Relaxed structures from a DFT study of the gas-phase ligand exchange AlF3 + Al(CH3)3 → Al(CH3)F2 + Al(CH3)2F

They can include metastable forms and fragments. Learned potentials proposed many of the starting structures.

A free molecule (1 Al, 1 C, 2 F and 3 H atoms, singlet), relaxed in ωB97X-D3(BJ):
7
pbc="F F F"
Al 0.065 -1.007 0.154
C -0.043 0.895 -0.128
H 0.307 1.163 -1.138
H 0.552 1.455 0.609
H -1.089 1.235 -0.052
F 0.787 -1.666 1.483
F -0.578 -2.074 -0.928

The products' complex (2 Al, 3 C, 3 F and 9 H atoms, singlet), relaxed in ωB97X-D3(BJ):
17
pbc="F F F"
Al -1.529 0.569 -0.754
F -0.29 1.211 0.395
F -0.216 -0.617 -1.131
F -1.63 1.625 -2.025
Al 1.081 0.015 0.033
C -3.058 -0.219 0.109
H -3.66 -0.808 -0.602
H -3.721 0.551 0.536
H -2.758 -0.892 0.929
C 1.23 -1.218 1.52
H 1.737 -0.751 2.382
H 0.243 -1.564 1.869
H 1.816 -2.113 1.25
C 2.47 0.912 -0.971
H 3.09 1.553 -0.322
H 2.046 1.553 -1.762
H 3.151 0.193 -1.457

An intermediate (2 Al, 3 C, 3 F and 9 H atoms, singlet), relaxed in ωB97X-D3(BJ):
17
pbc="F F F"
Al 0.832 0.821 -1.827
F 0.713 2.399 -2.299
F 1.654 0.7 -0.249
F 1.51 -0.279 -2.857
Al 0.234 -0.114 0.601
C 0.655 -2.001 0.754
H 1.443 -2.179 1.506
H -0.221 -2.597 1.062
H 1.018 -2.414 -0.202
C -0.518 1.081 1.928
H -0.574 2.119 1.561
H 0.085 1.089 2.851
H -1.539 0.777 2.216
C -1.005 0.217 -1.178
H -1.471 -0.64 -0.655
H -1.626 1.103 -0.982
H -1.19 -0.083 -2.23

The reactants' complex (2 Al, 3 C, 3 F and 9 H atoms, singlet), relaxed in ωB97X-D3(BJ):
17
pbc="F F F"
Al 1.181 2.783 0.769
F 1.184 2.649 2.422
F 2.656 2.731 0.011
F 0.034 3.782 0.106
Al -0.416 -0.986 -0.27
C 0.114 -2.483 0.844
H 0.022 -2.236 1.916
H -0.473 -3.396 0.654
H 1.177 -2.731 0.675
C 0.365 0.783 0.203
H 0.519 1.288 -0.765
H 1.283 0.551 0.766
H -0.437 1.233 0.815
C -1.621 -1.001 -1.79
H -1.056 -0.856 -2.729
H -2.186 -1.941 -1.888
H -2.346 -0.17 -1.738
